Relaxed crystal structures

Na2MgSiO4 (Pna21), relaxed in r2SCAN:
{"group": "Pna2_1", "cell": {"a": 10.915, "b": 5.27, "c": 7.035}, "sites": [["Na", "4a", 0.0893, 0.2359, 0], ["Na", "4a", 0.1571, 0.7081, 0.2462], ["Mg", "4a", 0.1576, 0.6974, 0.75], ["Si", "4a", 0.0939, 0.1936, 0.498], ["O", "4a", 0.0525, 0.7474, 0.9696], ["O", "4a", 0.111, 0.8873, 0.5274], ["O", "4a", 0.1445, 0.3376, 0.6885], ["O", "4a", 0.1708, 0.2775, 0.3075]]}

Li6SnSi2O9 (Cmc21), relaxed in r2SCAN:
{"group": "Cmc2_1", "cell": {"a": 9.726, "b": 16.423, "c": 4.698}, "sites": [["Li", "8b", 0.1873, 0.118, -0.001], ["Li", "8b", 0.1632, 0.4483, -0.0027], ["Li", "8b", 0.185, 0.7759, 0.0026], ["Sn", "4a", 0, 0.0689, 0.4912], ["Si", "4a", 0, 0.39, 0.489], ["Si", "4a", 0, 0.7235, 0.4877], ["O", "8b", 0.1766, 0.113, 0.4087], ["O", "8b", 0.1392, 0.4364, 0.4091], ["O", "8b", 0.1397, 0.7695, 0.4059], ["O", "4a", 0, 0.0525, 0.9224], ["O", "4a", 0, 0.3699, 0.8398], ["O", "4a", 0, 0.7036, 0.8392]]}

Li2CaSiO4 (I-42m), relaxed in BEEF-vdW:
{"group": "I-42m", "cell": {"a": 5.043, "c": 6.749}, "sites": [["Li", "4d", 0, 0.5, 0.25], ["Ca", "2b", 0, 0, 0.5], ["Si", "2a", 0, 0, 0], ["O", "8i", 0.1918, 0.1918, 0.1375]]}

Li6GeSi2O9 (Cmc21), relaxed in r2SCAN:
{"group": "Cmc2_1", "cell": {"a": 9.442, "b": 16.192, "c": 4.718}, "sites": [["Li", "8b", 0.1775, 0.1161, 0], ["Li", "8b", 0.1702, 0.4484, 0.0002], ["Li", "8b", 0.1768, 0.7789, 0.0008], ["Ge", "4a", 0, 0.0607, 0.4987], ["Si", "4a", 0, 0.3904, 0.4916], ["Si", "4a", 0, 0.7234, 0.4911], ["O", "8b", 0.1564, 0.107, 0.4073], ["O", "8b", 0.1436, 0.4366, 0.4094], ["O", "8b", 0.1438, 0.7694, 0.4081], ["O", "4a", 0, 0.0457, 0.8786], ["O", "4a", 0, 0.3713, 0.8424], ["O", "4a", 0, 0.7043, 0.8421]]}

Li2SrSiO4 (P3121), relaxed in BEEF-vdW:
{"group": "P3_121", "cell": {"a": 5.081, "c": 12.576}, "sites": [["Li", "6c", 0.5906, 0.6626, 0.7542], ["Sr", "3a", 0.4172, 0, "1/3"], ["Si", "3b", 0.277, 0, "5/6"], ["O", "6c", 0.4479, 0.963, 0.7274], ["O", "6c", 0.2379, 0.305, 0.8293]]}

LiSi2N3 (Cmc21), relaxed in BEEF-vdW:
{"group": "Cmc2_1", "cell": {"a": 9.239, "b": 5.312, "c": 4.809}, "sites": [["Li", "4a", 0, 0.3404, 0.985], ["Si", "8b", 0.1656, 0.8364, -0.0032], ["N", "8b", 0.1975, 0.8602, 0.3584], ["N", "4a", 0, 0.2759, 0.4167]]}

Li3SiO3F (Cmc21), relaxed in r2SCAN:
{"group": "Cmc2_1", "cell": {"a": 6.187, "b": 10.804, "c": 4.666}, "sites": [["Li", "8b", 0.2595, 0.1709, 0], ["Li", "4a", 0, 0.583, 0.5047], ["Si", "4a", 0, 0.0858, 0.4923], ["O", "8b", 0.2187, 0.1562, 0.4118], ["O", "4a", 0, 0.0572, 0.8469], ["F", "4a", 0, 0.5827, 0.9086]]}
